Relaxed structures: Fm-3m MgO(100) on P-3m1 Ba3MgNb2O9(01-11)

6 cells of MgO(100) on 1 of Ba3MgNb2O9(01-11), with [01-1] along [2-1-10]; the film is strained by −2.5% and −2.6% in the plane and +1.7% along its normal. The learned potential PET-MAD placed the film on the substrate, for up to three pairs of terminations. DFT then relaxed up to 6 Å on each side of the interface, with the rest of the substrate held and the rest of the film rigid, and the same atoms of each slab alone.

The interface (15 Ba, 59 Mg, 10 Nb and 99 O atoms), relaxed in r2SCAN+rVV10:
183
Lattice="5.7618 0 0 2.8809 8.655 0 0 0 51.2" pbc="T T F"
O 5.761 8.629 6.762
Ba 2.885 2.678 6.937
O 5.761 2.832 6.897
O 2.881 5.715 6.908
Ba 5.766 5.959 6.93
Ba 2.886 8.606 6.967
Nb 5.764 2.818 8.823
O 1.397 1.469 8.888
O 4.365 1.47 8.888
O 4.331 4.281 8.876
O 7.187 4.285 8.874
Nb 2.883 5.786 8.884
O 4.286 7.128 8.877
O 7.24 7.128 8.878
Mg 5.763 8.635 8.86
O 5.762 2.853 10.939
O 2.881 5.702 10.855
Ba 5.764 5.744 10.946
Ba 2.882 8.611 10.938
Ba 2.884 2.869 10.956
O 5.761 8.639 11.004
Nb 5.762 8.554 12.924
O 1.441 1.414 12.975
O 4.321 1.414 12.975
Nb 5.762 2.929 13.026
O 4.36 4.245 12.964
O 7.163 4.245 12.964
Mg 2.881 5.741 12.975
O 4.36 7.238 12.985
O 7.163 7.238 12.985
O 5.762 2.845 14.947
Ba 2.881 2.86 15.013
Ba 5.762 5.746 15.014
Ba 2.881 8.63 15.013
O 5.762 8.63 15.013
O 2.881 5.761 15.079
O 1.48 1.368 17.041
O 4.282 1.368 17.041
Nb 2.881 5.677 17.001
Nb 2.881 0.052 17.103
Mg 5.762 2.865 17.052
O 1.479 4.361 17.062
O 4.282 4.361 17.062
O 4.321 7.192 17.052
O 7.202 7.192 17.052
O 5.762 8.623 19.024
Ba 2.881 2.869 19.091
O 2.881 5.754 19.09
Ba 5.762 5.754 19.09
Ba 2.881 8.638 19.09
O 5.762 2.884 19.156
O 1.397 1.494 21.144
O 4.365 1.493 21.143
Nb 5.762 2.805 21.056
O 1.435 4.311 21.137
O 4.325 4.311 21.137
O 4.28 7.143 21.122
O 7.244 7.142 21.123
Mg 5.762 8.648 21.13
Nb 2.881 5.833 21.189
O 2.881 5.738 23.108
O 2.881 0.027 23.214
Ba 2.882 2.889 23.225
O 5.761 2.871 23.187
Ba 5.763 5.781 23.234
Ba 2.882 8.632 23.239
Nb 5.763 8.586 25.113
O 1.434 1.446 25.222
O 4.327 1.445 25.222
Nb 5.763 2.951 25.152
O 4.373 4.254 25.201
O 7.151 4.254 25.201
Mg 2.882 5.764 25.187
O 4.369 7.277 25.2
O 7.156 7.277 25.2
O 5.762 2.883 27.239
O 2.881 0 27.251
O 2.881 5.769 27.293
Mg 1.444 1.436 27.398
Mg 4.318 1.436 27.398
Mg 1.464 4.349 27.388
Mg 4.298 4.349 27.387
Mg 4.302 7.193 27.374
Mg 7.223 7.193 27.375
O 5.762 0.005 27.534
O 2.881 2.879 27.535
O 5.762 5.766 27.522
Mg 5.762 5.77 29.545
O 1.44 1.442 29.56
O 4.323 1.442 29.56
Mg 2.881 2.885 29.553
Mg 5.762 2.886 29.613
O 4.326 4.322 29.563
O 7.199 4.322 29.563
Mg 2.881 5.771 29.571
O 4.325 7.214 29.564
O 7.2 7.214 29.564
Mg 5.762 8.649 29.602
Mg 2.881 8.65 29.551
O 0.001 -0.001 31.706
O 2.881 -0.001 31.703
Mg 1.442 1.44 31.706
Mg 4.322 1.44 31.706
O 2.881 2.883 31.705
O 5.762 2.883 31.704
Mg 1.442 4.329 31.701
Mg 4.321 4.329 31.701
O 2.881 5.768 31.698
O 5.762 5.768 31.706
Mg 4.321 7.209 31.7
Mg 7.204 7.209 31.7
O 1.441 1.441 33.836
O 4.322 1.441 33.836
Mg 2.882 2.884 33.836
Mg 5.763 2.884 33.836
O 1.441 4.326 33.836
O 4.322 4.326 33.836
Mg 2.882 5.769 33.836
Mg 5.763 5.769 33.836
O 4.322 7.211 33.836
O 7.203 7.211 33.836
Mg 2.882 8.654 33.836
Mg 5.763 8.654 33.836
Mg 1.441 1.441 35.964
Mg 4.322 1.441 35.964
O 2.882 2.884 35.964
O 5.763 2.884 35.964
Mg 1.441 4.326 35.964
Mg 4.322 4.326 35.964
O 2.882 5.769 35.964
O 5.763 5.769 35.964
Mg 4.322 7.211 35.964
Mg 7.203 7.211 35.964
O 2.882 8.654 35.964
O 5.763 8.654 35.964
O 1.441 1.441 38.093
O 4.322 1.441 38.093
Mg 2.882 2.884 38.093
Mg 5.763 2.884 38.093
O 1.441 4.326 38.093
O 4.322 4.326 38.093
Mg 2.882 5.769 38.093
Mg 5.763 5.769 38.093
O 4.322 7.211 38.093
O 7.203 7.211 38.093
Mg 2.882 8.654 38.093
Mg 5.763 8.654 38.093
Mg 1.44 1.441 40.224
Mg 4.321 1.441 40.224
O 2.88 2.883 40.204
O 5.761 2.883 40.204
Mg 1.44 4.326 40.224
Mg 4.321 4.326 40.224
O 2.88 5.768 40.204
O 5.761 5.768 40.204
Mg 4.321 7.211 40.224
Mg 7.201 7.211 40.224
O 2.88 8.653 40.204
O 5.761 8.653 40.204
O 1.438 1.441 42.328
O 4.319 1.441 42.328
Mg 2.879 2.883 42.348
Mg 5.76 2.883 42.348
O 4.319 4.326 42.328
O 7.2 4.326 42.328
Mg 2.879 5.768 42.348
Mg 5.76 5.768 42.348
O 4.319 7.211 42.328
O 7.2 7.211 42.328
Mg 5.76 8.653 42.348
Mg 8.641 8.653 42.348
Mg 1.438 1.441 44.469
Mg 4.319 1.441 44.469
O 2.879 2.883 44.479
O 5.76 2.883 44.479
Mg 4.319 4.326 44.469
Mg 7.2 4.326 44.469
O 2.879 5.768 44.479
O 5.76 5.768 44.479
Mg 4.319 7.211 44.469
Mg 7.2 7.211 44.469
O 5.76 8.653 44.479
O 8.641 8.653 44.479

The strained slab of Fm-3m MgO(100) alone (54 Mg and 54 O atoms), relaxed in r2SCAN+rVV10:
108
Lattice="5.7618 0 0 2.8809 8.655 0 0 0 30.24" pbc="T T F"
Mg 1.443 1.441 6.603
Mg 4.324 1.441 6.603
O 2.884 2.883 6.565
O 5.765 2.883 6.565
Mg 1.443 4.326 6.603
Mg 4.324 4.326 6.603
O 2.884 5.768 6.565
O 5.765 5.768 6.565
Mg 4.324 7.211 6.603
Mg 7.205 7.211 6.603
O 2.884 8.653 6.565
O 5.765 8.653 6.565
O 1.443 1.441 8.725
O 4.324 1.441 8.725
Mg 2.884 2.883 8.719
Mg 5.765 2.883 8.719
O 1.443 4.326 8.725
O 4.324 4.326 8.725
Mg 2.884 5.768 8.719
Mg 5.765 5.768 8.719
O 4.324 7.211 8.725
O 7.205 7.211 8.725
Mg 2.884 8.653 8.719
Mg 5.765 8.653 8.719
Mg 1.444 1.441 10.858
Mg 4.324 1.441 10.858
O 2.884 2.883 10.857
O 5.765 2.883 10.857
Mg 1.444 4.326 10.858
Mg 4.324 4.326 10.858
O 2.884 5.768 10.857
O 5.765 5.768 10.857
Mg 4.324 7.211 10.858
Mg 7.205 7.211 10.858
O 2.884 8.653 10.857
O 5.765 8.653 10.857
O 1.444 1.441 12.992
O 4.325 1.441 12.992
Mg 2.884 2.883 12.992
Mg 5.765 2.883 12.992
O 1.444 4.326 12.992
O 4.325 4.326 12.992
Mg 2.884 5.768 12.992
Mg 5.765 5.768 12.992
O 4.325 7.211 12.992
O 7.206 7.211 12.992
Mg 2.884 8.653 12.992
Mg 5.765 8.653 12.992
Mg 1.444 1.441 15.12
Mg 4.325 1.441 15.12
O 2.884 2.883 15.12
O 5.765 2.883 15.12
Mg 1.444 4.326 15.12
Mg 4.325 4.326 15.12
O 2.884 5.768 15.12
O 5.765 5.768 15.12
Mg 4.325 7.211 15.12
Mg 7.206 7.211 15.12
O 2.884 8.653 15.12
O 5.765 8.653 15.12
O 1.444 1.441 17.248
O 4.325 1.441 17.248
Mg 2.884 2.883 17.248
Mg 5.765 2.883 17.248
O 1.444 4.326 17.248
O 4.325 4.326 17.248
Mg 2.884 5.768 17.248
Mg 5.765 5.768 17.248
O 4.325 7.211 17.248
O 7.206 7.211 17.248
Mg 2.884 8.653 17.248
Mg 5.765 8.653 17.248
Mg 1.442 1.441 19.38
Mg 4.323 1.441 19.38
O 2.883 2.883 19.36
O 5.764 2.883 19.36
Mg 1.442 4.326 19.38
Mg 4.323 4.326 19.38
O 2.883 5.768 19.36
O 5.764 5.768 19.36
Mg 4.323 7.211 19.38
Mg 7.204 7.211 19.38
O 2.883 8.653 19.36
O 5.764 8.653 19.36
O 1.441 1.44 21.484
O 4.322 1.44 21.484
Mg 2.882 2.883 21.503
Mg 5.763 2.883 21.503
O 1.441 4.325 21.484
O 4.322 4.325 21.484
Mg 2.882 5.768 21.503
Mg 5.763 5.768 21.503
O 4.322 7.21 21.484
O 7.203 7.21 21.484
Mg 2.882 8.653 21.503
Mg 5.763 8.653 21.503
Mg 1.441 1.441 23.624
Mg 4.322 1.441 23.624
O 2.882 2.883 23.635
O 5.763 2.883 23.635
Mg 1.441 4.326 23.624
Mg 4.322 4.326 23.624
O 2.882 5.768 23.635
O 5.763 5.768 23.635
Mg 4.322 7.211 23.624
Mg 7.203 7.211 23.624
O 2.882 8.653 23.635
O 5.763 8.653 23.635

The interface (15 Ba, 59 Mg, 10 Nb and 99 O atoms), relaxed in r2SCAN+rVV10:
183
Lattice="5.7618 0 0 2.8809 8.655 0 0 0 51.2" pbc="T T F"
O 1.377 1.495 6.596
O 4.388 1.495 6.596
O 1.434 4.282 6.587
O 4.33 4.282 6.594
O 4.263 7.087 6.601
O 7.263 7.085 6.604
Mg 5.763 8.623 6.606
Nb 5.764 2.79 6.697
Nb 2.883 5.791 6.716
Ba 2.883 2.836 8.542
Ba 5.764 5.759 8.529
Ba 2.881 8.603 8.53
O 5.764 2.853 8.605
O 2.881 5.711 8.584
O 5.763 8.642 8.686
Nb 5.761 8.548 10.602
O 1.435 1.417 10.668
O 4.33 1.419 10.666
O 4.365 4.232 10.66
O 7.159 4.232 10.659
Mg 2.88 5.739 10.673
O 4.363 7.24 10.683
O 7.16 7.24 10.685
Nb 5.761 2.922 10.753
O 5.762 2.845 12.644
Ba 2.881 2.86 12.709
Ba 5.762 5.746 12.71
Ba 2.881 8.63 12.71
O 5.762 8.63 12.71
O 2.881 5.761 12.776
O 1.48 1.368 14.738
O 4.282 1.368 14.738
Mg 5.762 2.865 14.748
Nb 2.881 5.677 14.697
O 4.321 7.192 14.748
O 7.202 7.192 14.748
Nb 2.881 0.052 14.799
O 1.479 4.361 14.759
O 4.282 4.361 14.759
O 5.762 8.623 16.721
Ba 2.881 2.869 16.788
O 2.881 5.754 16.787
Ba 5.762 5.754 16.787
Ba 2.881 8.638 16.786
O 5.762 2.884 16.853
O 1.401 1.484 18.836
O 4.36 1.484 18.836
Nb 5.762 2.8 18.774
O 1.44 4.315 18.825
O 4.321 4.315 18.825
O 4.282 7.146 18.815
O 7.241 7.146 18.815
Mg 5.762 8.643 18.825
Nb 2.881 5.83 18.877
Ba 2.882 2.867 20.841
O 2.88 5.741 20.794
Ba 2.882 8.64 20.847
O 2.881 0.032 20.946
O 5.762 2.869 20.866
Ba 5.763 5.774 20.857
O 1.427 1.443 22.915
O 4.334 1.443 22.915
O 4.367 4.254 22.888
O 7.156 4.255 22.889
Mg 2.88 5.752 22.948
O 4.361 7.26 22.898
O 7.162 7.259 22.899
Nb 5.762 8.595 22.901
Nb 5.762 2.925 22.967
Ba 2.881 2.995 24.832
Ba 5.755 5.787 24.812
Ba 2.88 8.504 24.823
O 2.881 0.015 24.912
O 5.762 2.879 24.913
O 2.888 5.75 25.009
Mg 2.884 0.003 27.136
Mg 2.884 5.761 27.055
Mg 5.765 2.874 27.198
O 4.328 7.213 27.45
O 7.202 7.213 27.449
O 1.444 1.438 27.467
O 4.324 1.437 27.467
O 1.441 4.314 27.465
O 4.328 4.315 27.465
Mg 2.884 2.878 27.782
Mg 5.766 5.766 27.772
Mg 2.884 8.648 27.776
Mg 1.446 1.434 29.728
Mg 4.323 1.434 29.728
O 2.885 2.878 29.742
O 5.766 2.878 29.735
Mg 1.448 4.326 29.723
Mg 4.322 4.326 29.723
O 5.766 5.765 29.735
Mg 4.323 7.204 29.723
Mg 7.207 7.204 29.724
O 2.885 8.648 29.738
O 5.765 8.647 29.75
O 2.885 5.766 29.765
O 1.444 1.436 31.868
O 4.326 1.436 31.868
Mg 2.885 2.879 31.885
Mg 5.766 2.879 31.86
O 1.443 4.32 31.869
O 4.327 4.32 31.869
Mg 2.885 5.764 31.862
Mg 5.766 5.764 31.885
O 4.326 7.207 31.871
O 7.205 7.207 31.871
Mg 2.885 8.647 31.885
Mg 5.765 8.648 31.862
Mg 1.444 1.436 34.005
Mg 4.325 1.436 34.005
O 2.885 2.878 34.005
O 5.766 2.878 34.005
Mg 1.444 4.321 34.005
Mg 4.325 4.321 34.005
O 2.885 5.763 34.005
O 5.766 5.763 34.005
Mg 4.325 7.206 34.005
Mg 7.206 7.206 34.005
O 2.885 8.648 34.005
O 5.766 8.648 34.005
O 1.444 1.436 36.133
O 4.325 1.436 36.133
Mg 2.885 2.878 36.133
Mg 5.766 2.878 36.133
O 1.444 4.321 36.133
O 4.325 4.321 36.133
Mg 2.885 5.763 36.133
Mg 5.766 5.763 36.133
O 4.325 7.206 36.133
O 7.206 7.206 36.133
Mg 2.885 8.648 36.133
Mg 5.766 8.648 36.133
Mg 1.444 1.436 38.261
Mg 4.325 1.436 38.261
O 2.885 2.878 38.261
O 5.766 2.878 38.261
Mg 1.444 4.321 38.261
Mg 4.325 4.321 38.261
O 2.885 5.763 38.261
O 5.766 5.763 38.261
Mg 4.325 7.206 38.261
Mg 7.206 7.206 38.261
O 2.885 8.648 38.261
O 5.766 8.648 38.261
O 1.443 1.435 40.373
O 4.324 1.435 40.373
Mg 2.883 2.878 40.393
Mg 5.764 2.878 40.393
O 1.443 4.321 40.373
O 4.324 4.321 40.373
Mg 2.883 5.763 40.393
Mg 5.764 5.763 40.393
O 4.324 7.206 40.373
O 7.205 7.206 40.373
Mg 2.883 8.648 40.393
Mg 5.764 8.648 40.393
Mg 1.442 1.435 42.516
Mg 4.323 1.435 42.516
O 2.882 2.878 42.497
O 5.763 2.878 42.497
Mg 1.442 4.32 42.516
Mg 4.323 4.32 42.516
O 2.882 5.763 42.497
O 5.763 5.763 42.497
Mg 4.323 7.205 42.516
Mg 7.204 7.205 42.516
O 2.882 8.648 42.497
O 5.763 8.648 42.497
O 1.442 1.436 44.648
O 4.323 1.436 44.648
Mg 2.882 2.878 44.637
Mg 5.763 2.878 44.637
O 1.442 4.321 44.648
O 4.323 4.321 44.648
Mg 2.882 5.763 44.637
Mg 5.763 5.763 44.637
O 4.323 7.206 44.648
O 7.204 7.206 44.648
Mg 2.882 8.648 44.637
Mg 5.763 8.648 44.637
